Relaxed structures: I41md NbP(001) on Pm-3m YbPd(110)

3 cells of NbP(001) on 2 of YbPd(110), with [010] along [001]; the film is strained by +1.7% and −4.2% in the plane and +1.3% along its normal. The learned potential PET-MAD placed the film on the substrate, for up to three pairs of terminations. DFT then relaxed up to 6 Å on each side of the interface, with the rest of the substrate held and the rest of the film rigid, and the same atoms of each slab alone.

The interface (15 Nb, 15 P, 10 Pd and 10 Yb atoms), relaxed in r2SCAN+rVV10:
50
Lattice="3.3899 0 0 0 9.5879 0 0 0 38.4" pbc="T T F"
Yb 3.388 0.001 6.636
Yb 3.388 4.795 6.636
Pd 1.692 2.396 7.079
Pd 1.692 7.19 7.079
Pd 1.693 0.002 9.165
Pd 1.693 4.796 9.165
Yb 0 2.399 9.373
Yb 0 7.193 9.373
Yb 0 0 11.835
Pd 1.695 2.397 11.835
Yb 0 4.794 11.835
Pd 1.695 7.191 11.835
Pd 1.697 0 14.254
Yb 0.002 2.427 14.304
Yb 0.002 7.161 14.297
Pd 1.697 4.794 14.421
Pd 1.698 2.334 16.715
Pd 1.698 7.244 16.699
Yb 0.004 9.581 16.696
Yb 0.004 4.794 16.943
Nb 1.699 0.021 19.299
Nb 1.699 3.14 19.28
Nb 1.699 6.48 19.274
P 0.004 4.812 20.071
P 0.004 1.587 20.225
P 0.004 8.035 20.218
Nb 1.699 4.811 22.026
Nb 1.699 1.617 22.107
Nb 1.699 8.006 22.104
P 0.004 3.232 23.049
P 0.004 6.391 23.047
P 0.004 0.016 23.074
Nb 0.005 1.615 24.995
Nb 0.005 4.811 24.995
Nb 0.005 8.007 24.995
P 1.699 0.017 25.958
P 1.699 3.213 25.958
P 1.699 6.409 25.958
Nb 0.006 0.013 27.836
Nb 0.006 3.209 27.836
Nb 0.006 6.405 27.836
P 1.7 1.611 28.834
P 1.7 4.806 28.834
P 1.7 8.002 28.834
Nb 1.702 0.011 30.79
Nb 1.702 3.207 30.79
Nb 1.702 6.403 30.79
P 0.004 1.611 31.703
P 0.004 4.806 31.703
P 0.004 8.002 31.703

The strained slab of I41md NbP(001) alone (15 Nb and 15 P atoms), relaxed in r2SCAN+rVV10:
30
Lattice="3.3899 0 0 0 9.5879 0 0 0 25.6" pbc="T T F"
Nb 1.706 0.016 6.592
Nb 1.706 3.209 6.591
Nb 1.706 6.406 6.593
P 0.011 1.612 7.44
P 0.011 4.808 7.439
P 0.011 8.005 7.438
Nb 1.706 1.613 9.334
Nb 1.706 4.808 9.333
Nb 1.706 8.005 9.333
P 0.011 0.015 10.312
P 0.011 3.211 10.312
P 0.011 6.407 10.311
Nb 0.012 1.613 12.243
Nb 0.012 4.809 12.243
Nb 0.012 8.005 12.243
P 1.706 0.015 13.206
P 1.706 3.211 13.206
P 1.706 6.407 13.206
Nb 0.013 0.011 15.084
Nb 0.013 3.207 15.084
Nb 0.013 6.403 15.084
P 1.707 1.608 16.082
P 1.707 4.804 16.082
P 1.707 8 16.082
Nb 1.709 0.009 18.038
Nb 1.709 3.205 18.038
Nb 1.709 6.401 18.038
P 0.011 1.608 18.951
P 0.011 4.804 18.951
P 0.011 8 18.951
